Relaxed structures from a DFT study of these cases:
- (cyclopentadienyl)tris(dimethylamido)hafnium adsorbed on a full inhibitor layer of 1,3-dimethylimidazol-2-ylidene (bound by IMe → C5H7N2* + ½ H2; 3.4 per nm²) on bare Cu(111)
- the reaction HfCp(NMe2)3 → C11H22HfN3* + H* (by C-H scission; HfCp(NMe2)3 = (cyclopentadienyl)tris(dimethylamido)hafnium) at a full inhibitor layer of 1,3-dimethylimidazol-2-ylidene (bound by IMe → C5H7N2* + ½ H2; 3.4 per nm²) on bare Cu(111)
- the reaction HfCp(NMe2)3 → Hf(C5H5)(NMe2)2* + NMe2* (HfCp(NMe2)3 = (cyclopentadienyl)tris(dimethylamido)hafnium) at a full inhibitor layer of 1,3-dimethylimidazol-2-ylidene (bound by IMe → C5H7N2* + ½ H2; 3.4 per nm²) on bare Cu(111)
- (cyclopentadienyl)tris(dimethylamido)hafnium adsorbed on a full inhibitor layer of 1,3-dimethylimidazol-2-ylidene (bound by IMe → C5H7N2* + ½ H2; 3.4 per nm²), less one molecule per cell, on bare Cu(111)
- the reaction HfCp(NMe2)3 → C11H22HfN3* + H* (by C-H scission; HfCp(NMe2)3 = (cyclopentadienyl)tris(dimethylamido)hafnium) at a full inhibitor layer of 1,3-dimethylimidazol-2-ylidene (bound by IMe → C5H7N2* + ½ H2; 3.4 per nm²), less one molecule per cell, on bare Cu(111)
- the reaction HfCp(NMe2)3 → Hf(C5H5)(NMe2)2* + NMe2* (HfCp(NMe2)3 = (cyclopentadienyl)tris(dimethylamido)hafnium) at a full inhibitor layer of 1,3-dimethylimidazol-2-ylidene (bound by IMe → C5H7N2* + ½ H2; 3.4 per nm²), less one molecule per cell, on bare Cu(111)

They can include metastable forms and reference structures, such as a clean host or a free molecule. Learned potentials proposed many of the starting structures, and made any amorphous part.

A slab (C20Cu108H28N8), relaxed in r2SCAN+rVV10 with the first 54 atoms held:
164
Lattice="13.0813 0 0 -6.5407 11.3288 0 0 0 25" pbc="T T F"
Cu 2.907 0 6
Cu 7.267 0 6
Cu 11.628 0 6
Cu 0.727 1.259 6
Cu 5.087 1.259 6
Cu 9.448 1.259 6
Cu -1.454 2.518 6
Cu 2.907 2.518 6
Cu 7.267 2.518 6
Cu 0.727 3.776 6
Cu 5.087 3.776 6
Cu 9.448 3.776 6
Cu -1.454 5.035 6
Cu 2.907 5.035 6
Cu 7.267 5.035 6
Cu -3.634 6.294 6
Cu 0.727 6.294 6
Cu 5.087 6.294 6
Cu -1.454 7.553 6
Cu 2.907 7.553 6
Cu 7.267 7.553 6
Cu -3.634 8.811 6
Cu 0.727 8.811 6
Cu 5.087 8.811 6
Cu -5.814 10.07 6
Cu -1.453 10.07 6
Cu 2.907 10.07 6
Cu 1.454 0 8.056
Cu 5.814 0 8.056
Cu 10.174 0 8.056
Cu -0.727 1.259 8.056
Cu 3.634 1.259 8.056
Cu 7.994 1.259 8.056
Cu 1.454 2.518 8.056
Cu 5.814 2.518 8.056
Cu 10.174 2.518 8.056
Cu -0.727 3.776 8.056
Cu 3.634 3.776 8.056
Cu 7.994 3.776 8.056
Cu -2.907 5.035 8.056
Cu 1.454 5.035 8.056
Cu 5.814 5.035 8.056
Cu -0.727 6.294 8.056
Cu 3.634 6.294 8.056
Cu 7.994 6.294 8.056
Cu -2.907 7.553 8.056
Cu 1.454 7.553 8.056
Cu 5.814 7.553 8.056
Cu -5.087 8.811 8.056
Cu -0.727 8.811 8.056
Cu 3.634 8.811 8.056
Cu -2.907 10.07 8.056
Cu 1.454 10.07 8.056
Cu 5.814 10.07 8.056
Cu 2.156 1.242 10.067
Cu 6.538 1.25 10.075
Cu 10.911 1.26 10.104
Cu 4.36 2.527 10.097
Cu 8.705 2.516 10.066
Cu 10.908 3.733 10.131
Cu 2.157 3.772 10.096
Cu 6.514 3.791 10.142
Cu 0.004 5.013 10.094
Cu 4.372 5.009 10.139
Cu -2.202 6.262 10.103
Cu 2.177 6.283 10.079
Cu 6.538 6.285 10.09
Cu 4.363 7.522 10.106
Cu 0.001 7.569 10.112
Cu -2.193 8.79 10.096
Cu 2.141 8.792 10.128
Cu 6.534 8.796 10.077
Cu -4.362 10.023 10.099
Cu 4.338 10.056 10.066
Cu -2.188 11.301 10.068
Cu 2.151 11.312 10.092
Cu 6.535 11.317 10.077
Cu -0.014 2.524 10.158
Cu 8.695 5.058 10.175
Cu -4.324 7.532 10.162
Cu 0.014 10.06 10.157
Cu 2.876 0.001 12.076
Cu 0.705 1.191 12.123
Cu 5.051 1.203 12.05
Cu 9.43 1.251 12.058
Cu 2.842 2.467 12.06
Cu 7.267 2.554 12.079
Cu 9.432 3.736 12.091
Cu -1.437 4.989 12.09
Cu 2.905 5.054 12.103
Cu 0.743 6.3 12.078
Cu -1.432 7.515 12.075
Cu 2.916 7.537 12.128
Cu 7.278 7.597 12.07
Cu 5.074 8.804 12.108
Cu -1.479 10.048 12.094
Cu 2.906 10.05 12.092
Cu 7.238 10.054 12.114
Cu 5.074 11.267 12.077
Cu 7.259 0.079 12.21
Cu 0.754 3.786 12.246
Cu 5.097 6.297 12.182
Cu 4.985 3.658 12.301
Cu 7.2 5.086 12.256
Cu -3.59 6.25 12.335
Cu -3.615 8.848 12.268
Cu 11.611 2.425 12.358
Cu 0.724 8.822 12.384
C 6.345 5.757 14.058
C 7.016 0.404 14.16
H 3.559 1.496 14.217
C -0.947 2.029 14.228
C 0.859 3.757 14.23
H 5.644 6.604 14.189
C -3.282 8.989 14.235
H 9.846 0.616 14.31
C 5.065 3.651 14.252
H 10.206 3.762 14.344
C -3.367 6.479 14.266
C 0.486 9.229 14.291
H 6.095 0.948 14.386
H -2.361 9.513 14.52
H 7.824 0.996 14.602
H 1.88 3.661 14.611
H 0.471 4.708 14.589
H 7.262 6.086 14.553
H 1.257 6.635 14.641
H -0.517 6.566 14.733
H -4.118 9.553 14.663
N 5.791 4.645 14.824
H 4.384 10.636 14.796
N 0.049 2.717 14.854
H 8.53 3.888 14.908
N -3.256 7.681 14.896
N 0.408 10.46 14.87
C 10.534 0.286 15.09
C 9.567 4.137 15.149
N 11.601 1.253 15.226
C 0.385 6.931 15.233
C 3.804 1.717 15.261
N 4.639 2.899 15.313
N 9.739 5.568 15.288
N 0.351 8.369 15.344
H 4.327 0.857 15.686
H 2.874 1.882 15.809
H 10.002 0.206 16.039
H 9.857 3.657 16.085
C 0.133 2.381 16.184
C 5.833 4.52 16.193
H 0.454 6.5 16.232
C 0.235 10.363 16.233
C -3.165 7.523 16.26
C -0.824 1.45 16.419
C 5.111 3.414 16.504
C -3.224 6.192 16.511
C 0.199 9.042 16.534
H 0.846 2.845 16.843
H 6.358 5.225 16.814
H -3.063 8.367 16.92
H 0.162 11.237 16.857
H 11.985 0.919 17.315
H -3.189 5.632 17.431
H 4.891 2.952 17.451
H 0.084 8.527 17.472

A slab (C31Cu108H51HfN11), relaxed in r2SCAN+rVV10 with the first 54 atoms held:
202
Lattice="13.0813 0 0 -6.5407 11.3288 0 0 0 30" pbc="T T F"
Cu 2.907 0 6
Cu 7.267 0 6
Cu 11.628 0 6
Cu 0.727 1.259 6
Cu 5.087 1.259 6
Cu 9.448 1.259 6
Cu -1.454 2.518 6
Cu 2.907 2.518 6
Cu 7.267 2.518 6
Cu 0.727 3.776 6
Cu 5.087 3.776 6
Cu 9.448 3.776 6
Cu -1.454 5.035 6
Cu 2.907 5.035 6
Cu 7.267 5.035 6
Cu -3.634 6.294 6
Cu 0.727 6.294 6
Cu 5.087 6.294 6
Cu -1.454 7.553 6
Cu 2.907 7.553 6
Cu 7.267 7.553 6
Cu -3.634 8.811 6
Cu 0.727 8.811 6
Cu 5.087 8.811 6
Cu -5.814 10.07 6
Cu -1.453 10.07 6
Cu 2.907 10.07 6
Cu 1.454 0 8.056
Cu 5.814 0 8.056
Cu 10.174 0 8.056
Cu -0.727 1.259 8.056
Cu 3.634 1.259 8.056
Cu 7.994 1.259 8.056
Cu 1.454 2.518 8.056
Cu 5.814 2.518 8.056
Cu 10.174 2.518 8.056
Cu -0.727 3.776 8.056
Cu 3.634 3.776 8.056
Cu 7.994 3.776 8.056
Cu -2.907 5.035 8.056
Cu 1.454 5.035 8.056
Cu 5.814 5.035 8.056
Cu -0.727 6.294 8.056
Cu 3.634 6.294 8.056
Cu 7.994 6.294 8.056
Cu -2.907 7.553 8.056
Cu 1.454 7.553 8.056
Cu 5.814 7.553 8.056
Cu -5.087 8.811 8.056
Cu -0.727 8.811 8.056
Cu 3.634 8.811 8.056
Cu -2.907 10.07 8.056
Cu 1.454 10.07 8.056
Cu 5.814 10.07 8.056
Cu 0.005 0.006 10.119
Cu 2.136 1.248 10.117
Cu 6.536 1.239 10.094
Cu 10.9 1.249 10.082
Cu 4.346 2.522 10.119
Cu 8.699 2.508 10.074
Cu 2.18 3.769 10.069
Cu 6.521 3.779 10.14
Cu 10.894 3.758 10.082
Cu 0.007 5.007 10.091
Cu 4.383 4.996 10.143
Cu -2.206 6.27 10.09
Cu 2.179 6.286 10.069
Cu 6.542 6.281 10.087
Cu 4.368 7.517 10.101
Cu -0.002 7.568 10.097
Cu -2.193 8.797 10.087
Cu 2.143 8.794 10.124
Cu 6.534 8.796 10.075
Cu -4.366 10.028 10.102
Cu 4.339 10.049 10.065
Cu -2.197 11.301 10.072
Cu 2.153 11.315 10.096
Cu 0.011 2.509 10.152
Cu 8.698 5.055 10.169
Cu -4.327 7.536 10.163
Cu 0.011 10.061 10.166
Cu -1.442 7.516 12.05
Cu 2.849 0.008 12.083
Cu 5.038 1.195 12.057
Cu 9.452 1.257 12.089
Cu 2.812 2.49 12.108
Cu 7.27 2.525 12.093
Cu 11.606 2.502 12.143
Cu 9.439 3.733 12.088
Cu -1.429 4.987 12.078
Cu 2.924 5.073 12.079
Cu 0.736 6.297 12.059
Cu 2.924 7.533 12.123
Cu 7.273 7.587 12.079
Cu 5.072 8.797 12.105
Cu 2.899 10.04 12.096
Cu 7.234 10.033 12.108
Cu -1.479 10.056 12.105
Cu 5.022 11.275 12.072
Cu 7.274 0.049 12.242
Cu 0.786 3.822 12.196
Cu 7.225 5.082 12.235
Cu 5.1 6.281 12.176
Cu 5.024 3.642 12.322
Cu -3.583 6.25 12.319
Cu -3.608 8.848 12.261
Cu 0.724 8.776 12.339
Cu 0.599 1.173 12.369
C 1.746 3.561 14.008
H 2.742 3.115 14.145
C 6.479 5.639 14.074
C 7.468 0.174 14.222
H 4.067 1.14 14.235
C 0.14 1.699 14.22
H 5.661 6.37 14.216
C -3.26 6.478 14.232
C -3.049 8.982 14.187
C 5.343 3.461 14.257
C 0.475 9.046 14.252
H 8.891 3.899 14.436
H -0.664 6.425 14.437
H -2.085 9.452 14.411
H 5.18 10.84 14.36
H 8.502 0.398 14.505
H 1.814 4.536 14.492
H 6.85 0.969 14.643
H 7.337 6.082 14.582
H 3.606 7.65 14.635
H 10.63 3.691 14.702
H 1.085 6.394 14.69
H -3.813 9.6 14.668
N 0.798 2.762 14.762
N 6.088 4.449 14.817
N -3.052 7.674 14.852
N 0.559 10.251 14.88
H 10.475 0.559 15.059
C 9.718 4.131 15.116
C 0.136 6.733 15.114
C 11.485 0.167 15.203
H 6.059 8.352 15.198
H 7.058 9.808 15.168
N -0.637 1.246 15.254
C 4.28 1.41 15.275
N 5.096 2.608 15.303
N 9.856 5.566 15.255
N 0.173 8.17 15.26
H 7.781 8.236 15.52
H 3.594 5.407 15.595
H 4.014 9.026 15.649
H 4.813 0.582 15.745
C 3.508 8.056 15.658
C 6.894 8.852 15.688
H 3.333 1.577 15.796
H 2.445 8.242 15.844
C 0.438 2.976 16.069
H 9.507 3.702 16.096
H -0.02 6.283 16.094
H 5.005 10.925 16.132
C 6.324 4.222 16.15
C -2.902 7.51 16.211
C 0.32 10.128 16.231
C -0.478 2.024 16.379
C 5.704 3.054 16.458
C -3.008 6.184 16.467
C 0.08 8.815 16.473
C 3.485 5.857 16.594
N 4.09 7.164 16.643
H 0.87 3.768 16.658
H 6.858 4.93 16.764
H 2.402 5.902 16.81
H -2.738 8.348 16.864
H 0.359 10.975 16.895
N 6.642 9.051 17.109
H -5.566 10.98 17.19
H -1.03 1.836 17.284
H 3.951 5.185 17.315
H 5.63 2.513 17.387
H -2.959 5.63 17.39
H -0.144 8.289 17.385
H -4.46 9.648 17.539
H 2.87 10.286 17.611
C -5.497 9.992 17.673
Hf 5.147 8.091 18.096
H 8.065 7.08 18.545
C 3.367 9.893 18.486
H -5.66 10.124 18.746
H 5.123 11.243 18.732
H 7.84 5.344 18.829
N 6.102 6.532 19.02
H 2.097 8.144 19.012
C 4.552 10.393 19.076
C 7.528 6.351 19.155
C 2.959 8.759 19.226
H 5.599 4.522 19.426
H 4.296 5.683 19.689
C 5.377 5.541 19.782
H 7.86 6.457 20.201
C 4.879 9.571 20.175
C 3.894 8.556 20.267
H 5.733 9.683 20.828
H 5.628 5.572 20.855
H 3.866 7.77 21.007

A slab (C31Cu108H51HfN11), relaxed in r2SCAN+rVV10 with the first 54 atoms held:
202
Lattice="13.0813 0 0 -6.5407 11.3288 0 0 0 30" pbc="T T F"
Cu 2.907 0 6
Cu 7.267 0 6
Cu 11.628 0 6
Cu 0.727 1.259 6
Cu 5.087 1.259 6
Cu 9.448 1.259 6
Cu -1.454 2.518 6
Cu 2.907 2.518 6
Cu 7.267 2.518 6
Cu 0.727 3.776 6
Cu 5.087 3.776 6
Cu 9.448 3.776 6
Cu -1.454 5.035 6
Cu 2.907 5.035 6
Cu 7.267 5.035 6
Cu -3.634 6.294 6
Cu 0.727 6.294 6
Cu 5.087 6.294 6
Cu -1.454 7.553 6
Cu 2.907 7.553 6
Cu 7.267 7.553 6
Cu -3.634 8.811 6
Cu 0.727 8.811 6
Cu 5.087 8.811 6
Cu -5.814 10.07 6
Cu -1.453 10.07 6
Cu 2.907 10.07 6
Cu 1.454 0 8.056
Cu 5.814 0 8.056
Cu 10.174 0 8.056
Cu -0.727 1.259 8.056
Cu 3.634 1.259 8.056
Cu 7.994 1.259 8.056
Cu 1.454 2.518 8.056
Cu 5.814 2.518 8.056
Cu 10.174 2.518 8.056
Cu -0.727 3.776 8.056
Cu 3.634 3.776 8.056
Cu 7.994 3.776 8.056
Cu -2.907 5.035 8.056
Cu 1.454 5.035 8.056
Cu 5.814 5.035 8.056
Cu -0.727 6.294 8.056
Cu 3.634 6.294 8.056
Cu 7.994 6.294 8.056
Cu -2.907 7.553 8.056
Cu 1.454 7.553 8.056
Cu 5.814 7.553 8.056
Cu -5.087 8.811 8.056
Cu -0.727 8.811 8.056
Cu 3.634 8.811 8.056
Cu -2.907 10.07 8.056
Cu 1.454 10.07 8.056
Cu 5.814 10.07 8.056
Cu -0.001 0.003 10.107
Cu 2.134 1.234 10.099
Cu 6.534 1.249 10.08
Cu 10.895 1.246 10.076
Cu 4.357 2.522 10.096
Cu 8.698 2.51 10.077
Cu 2.156 3.766 10.094
Cu 6.517 3.785 10.146
Cu 10.896 3.763 10.075
Cu 0.007 5.009 10.088
Cu 4.37 5 10.144
Cu -2.196 6.274 10.095
Cu 2.187 6.288 10.091
Cu 6.535 6.272 10.104
Cu 4.354 7.525 10.056
Cu 0 7.569 10.108
Cu -2.19 8.797 10.099
Cu 2.155 8.788 10.149
Cu 6.525 8.782 10.08
Cu -4.359 10.025 10.096
Cu 4.346 10.041 10.087
Cu -2.189 11.307 10.071
Cu 2.157 11.313 10.092
Cu 0.013 2.506 10.158
Cu 8.704 5.061 10.166
Cu -4.323 7.533 10.169
Cu 0.015 10.064 10.153
Cu 5.048 1.214 12.06
Cu 9.456 1.254 12.1
Cu 2.844 2.474 12.055
Cu 7.266 2.531 12.091
Cu 11.595 2.483 12.109
Cu 9.444 3.731 12.082
Cu -1.438 4.993 12.066
Cu 2.885 5.019 12.105
Cu 0.74 6.302 12.067
Cu -1.433 7.525 12.076
Cu 7.29 7.556 12.088
Cu 5.072 8.784 12.134
Cu 7.24 10.021 12.063
Cu -1.474 10.063 12.104
Cu 2.902 10.069 12.114
Cu -3.665 11.322 12.07
Cu 5.038 11.292 12.087
Cu 7.268 0.079 12.2
Cu 5.068 6.282 12.15
Cu 2.918 7.526 12.178
Cu 0.66 1.178 12.331
Cu 4.996 3.679 12.321
Cu 0.726 3.793 12.267
Cu 7.243 5.052 12.252
Cu -3.563 6.25 12.343
Cu -3.616 8.846 12.282
Cu 0.726 8.821 12.342
H 4.383 7.549 13.093
C 7.404 0.363 14.166
C 6.877 5.353 14.196
C -3.112 6.469 14.245
C -3.184 8.979 14.236
C 0.389 1.378 14.256
H 3.104 1.873 14.321
C 5.255 3.48 14.252
C 0.882 3.829 14.253
C 0.545 9.212 14.251
H 6.277 6.256 14.368
H 1.075 6.624 14.44
H 8.423 0.634 14.469
H 9.252 3.791 14.549
H -2.275 9.545 14.478
H 6.967 9.904 14.482
H 6.74 1.14 14.555
H -2.061 3.768 14.556
H 1.882 4.126 14.584
H 5.274 10.401 14.567
H 0.181 4.563 14.655
H 7.817 5.513 14.719
H -4.012 9.502 14.729
H -0.651 6.563 14.818
N 0.527 10.442 14.837
H 4.269 0.678 14.903
N 0.559 2.563 14.898
N 6.195 4.249 14.859
H 2.952 6.05 14.903
N -3.048 7.671 14.882
C 3.791 1.635 15.135
C 10.139 4.112 15.105
C 6.235 10.447 15.087
C 0.318 6.917 15.171
H 4.315 8.407 15.178
N 0.099 0.496 15.259
N 4.775 2.689 15.261
N -2.935 5.554 15.252
N 0.33 8.353 15.287
H 4.571 6.081 15.532
C 3.518 6.097 15.847
C 3.652 8.471 16.043
H 2.981 9.335 16.033
H 3.228 1.555 16.067
H 10.127 3.659 16.097
H 0.569 6.483 16.137
H 6.132 9.978 16.067
C 6.317 3.939 16.193
C -2.845 7.512 16.233
H 7.315 7.949 16.169
C 0.294 10.344 16.191
C 0.385 2.426 16.257
C 5.428 2.947 16.447
H 3.329 5.194 16.43
C 0.088 1.122 16.485
C -2.773 6.18 16.47
C 0.17 9.023 16.474
N 3.18 7.285 16.592
H 6.059 6.807 16.662
H 6.989 4.469 16.846
H 0.257 11.216 16.822
H 0.499 3.259 16.93
H -2.782 8.355 16.898
C 6.862 7.45 17.041
H -0.128 0.583 17.391
H 5.19 2.423 17.357
H -2.63 5.626 17.383
H 0.004 8.503 17.401
H 7.63 6.786 17.468
H -5.152 9.769 17.743
N 6.356 8.388 18.022
H 2.507 10.642 17.986
Hf 4.349 8.061 18.242
H 2.475 5.661 18.512
C 7.415 9.208 18.543
H 3.501 4.226 18.71
C 2.964 10.104 18.803
N 4.483 6.088 18.923
H -4.892 8.602 19.044
C 3.318 5.254 19.075
H 4.913 11.138 19.052
H 1.448 8.538 19.283
H 7.035 9.928 19.269
H 5.845 4.543 19.387
C 4.233 10.359 19.363
C 2.404 8.995 19.486
H 6.467 6.196 19.588
C 5.581 5.568 19.7
H 3.009 5.158 20.131
C 4.462 9.414 20.392
C 3.331 8.572 20.47
H 5.345 5.509 20.778
H 5.352 9.332 20.998
H 3.204 7.739 21.145

A slab (C31Cu108H51HfN11), relaxed in r2SCAN+rVV10 with the first 54 atoms held:
202
Lattice="13.0813 0 0 -6.5407 11.3288 0 0 0 30" pbc="T T F"
Cu 2.907 0 6
Cu 7.267 0 6
Cu 11.628 0 6
Cu 0.727 1.259 6
Cu 5.087 1.259 6
Cu 9.448 1.259 6
Cu -1.454 2.518 6
Cu 2.907 2.518 6
Cu 7.267 2.518 6
Cu 0.727 3.776 6
Cu 5.087 3.776 6
Cu 9.448 3.776 6
Cu -1.454 5.035 6
Cu 2.907 5.035 6
Cu 7.267 5.035 6
Cu -3.634 6.294 6
Cu 0.727 6.294 6
Cu 5.087 6.294 6
Cu -1.454 7.553 6
Cu 2.907 7.553 6
Cu 7.267 7.553 6
Cu -3.634 8.811 6
Cu 0.727 8.811 6
Cu 5.087 8.811 6
Cu -5.814 10.07 6
Cu -1.453 10.07 6
Cu 2.907 10.07 6
Cu 1.454 0 8.056
Cu 5.814 0 8.056
Cu 10.174 0 8.056
Cu -0.727 1.259 8.056
Cu 3.634 1.259 8.056
Cu 7.994 1.259 8.056
Cu 1.454 2.518 8.056
Cu 5.814 2.518 8.056
Cu 10.174 2.518 8.056
Cu -0.727 3.776 8.056
Cu 3.634 3.776 8.056
Cu 7.994 3.776 8.056
Cu -2.907 5.035 8.056
Cu 1.454 5.035 8.056
Cu 5.814 5.035 8.056
Cu -0.727 6.294 8.056
Cu 3.634 6.294 8.056
Cu 7.994 6.294 8.056
Cu -2.907 7.553 8.056
Cu 1.454 7.553 8.056
Cu 5.814 7.553 8.056
Cu -5.087 8.811 8.056
Cu -0.727 8.811 8.056
Cu 3.634 8.811 8.056
Cu -2.907 10.07 8.056
Cu 1.454 10.07 8.056
Cu 5.814 10.07 8.056
Cu 13.077 0.003 10.094
Cu 6.535 1.244 10.072
Cu 10.868 1.245 10.094
Cu 2.158 1.269 10.148
Cu 0.011 2.477 10.122
Cu 8.73 2.496 10.085
Cu -2.167 3.781 10.111
Cu 2.184 3.76 10.079
Cu 6.519 3.753 10.091
Cu -0.025 5.005 10.124
Cu 8.725 5.052 10.097
Cu 2.168 6.268 10.061
Cu 6.528 6.282 10.09
Cu -0.017 7.537 10.069
Cu 4.361 7.508 10.094
Cu -2.205 8.793 10.092
Cu 2.177 8.817 10.105
Cu 6.533 8.788 10.063
Cu 4.316 10.046 10.095
Cu -4.363 10.055 10.083
Cu -0.005 10.056 10.076
Cu -2.2 11.316 10.072
Cu 4.335 2.541 10.171
Cu 4.399 5.017 10.168
Cu -2.198 6.248 10.202
Cu -4.337 7.542 10.153
Cu 2.191 11.32 10.159
Cu 7.282 5.008 12.045
Cu 2.908 0.018 12.086
Cu 5.078 1.216 12.08
Cu 7.27 2.478 12.063
Cu 11.622 2.48 12.069
Cu 0.745 3.743 12.098
Cu 9.457 3.784 12.055
Cu 2.908 5.055 12.072
Cu 0.724 6.293 12.079
Cu 2.886 7.509 12.054
Cu 7.244 7.546 12.089
Cu -1.439 7.555 12.103
Cu 0.679 8.786 12.099
Cu 5.061 8.803 12.066
Cu 7.232 10.012 12.05
Cu -1.442 10.07 12.1
Cu 0.688 11.302 12.111
Cu 5.021 11.282 12.06
Cu -3.622 8.89 12.217
Cu 0.642 1.135 12.311
Cu 9.436 1.287 12.278
Cu 2.876 2.552 12.265
Cu 5.143 3.734 12.338
Cu 5.103 6.324 12.292
Cu 9.43 6.309 12.343
Cu 2.848 10 12.312
Cu -1.413 4.988 12.377
C 2.252 3.038 14.146
C 0.895 0.98 14.241
H 1.508 3.849 14.228
C 9.131 6.678 14.243
C -3.482 9.128 14.196
C 2.629 10.183 14.238
C 9.368 1.345 14.273
C 5.405 3.926 14.269
C 5.511 6.434 14.255
H 7.859 4.143 14.403
N -1.115 4.887 14.383
H 2.926 7.391 14.367
H 4.508 1.299 14.516
H -0.872 2.814 14.502
H 6.496 6.867 14.465
H 1.216 7.754 14.522
H -2.437 9.31 14.474
H 5.28 10.618 14.495
H 6.267 1.178 14.601
H 8.504 1.926 14.612
H -4.073 9.951 14.608
H 10.263 1.822 14.681
H 3.124 3.384 14.7
H 9.594 4.009 14.672
H -1.094 6.942 14.653
H 6.652 9.519 14.655
H 4.789 7.073 14.772
N 9.254 0.035 14.905
N 1.704 1.886 14.852
N 5.476 5.124 14.916
N -3.911 7.897 14.854
C 2.185 7.856 15.023
C 5.384 1.564 15.118
C 8.667 4.394 15.095
C 6.132 10.359 15.128
C -0.961 3.689 15.152
C -1.019 5.983 15.181
N 2.483 9.253 15.232
N 0.468 0.175 15.264
N 5.463 3.002 15.282
N 8.775 5.825 15.252
H -1.81 3.522 15.841
H -0.054 3.729 15.794
H -0.016 6.003 15.774
H -1.869 6.025 16.018
H 2.163 7.355 15.99
H 5.3 1.103 16.103
H 8.462 3.942 16.066
H 5.775 10.067 16.117
C 1.803 1.646 16.202
C -4.266 7.806 16.181
C 5.561 4.951 16.278
C 2.633 11.178 16.267
C 8.566 6.495 16.435
H -0.24 8.292 16.424
C 1.028 0.56 16.464
C 5.548 3.615 16.514
C 2.486 9.846 16.476
H -1.655 9.336 16.569
H 1.821 4.803 16.662
H 2.405 2.262 16.849
H -4.305 8.674 16.816
H 5.628 5.79 16.949
H 9.23 0.674 16.956
C -0.841 8.872 17.143
H 3.172 5.759 17.266
H 8.234 5.99 17.326
H 0.828 0.032 17.382
H 5.596 3.051 17.431
H 2.377 9.27 17.38
C 2.199 5.331 17.543
H -0.176 9.66 17.523
H 9.95 4.048 17.684
Hf -0.767 6.172 17.765
H -0.656 3.057 18.032
N 1.277 6.359 17.983
N -1.353 8.028 18.217
H 2.397 4.578 18.327
C -2.409 4.394 18.406
C -1.104 3.862 18.598
H -2.963 9.294 18.696
H 2.831 7.526 18.802
C 1.85 7.11 19.079
C -2.111 8.788 19.173
C -2.587 5.45 19.325
H -3.464 6.073 19.41
H 1.196 7.935 19.37
C -0.488 4.588 19.643
H -1.493 9.572 19.635
H 0.515 4.436 20.013
H 2.022 6.484 19.974
H -2.496 8.147 19.965
C -1.397 5.577 20.086
H -1.208 6.308 20.858
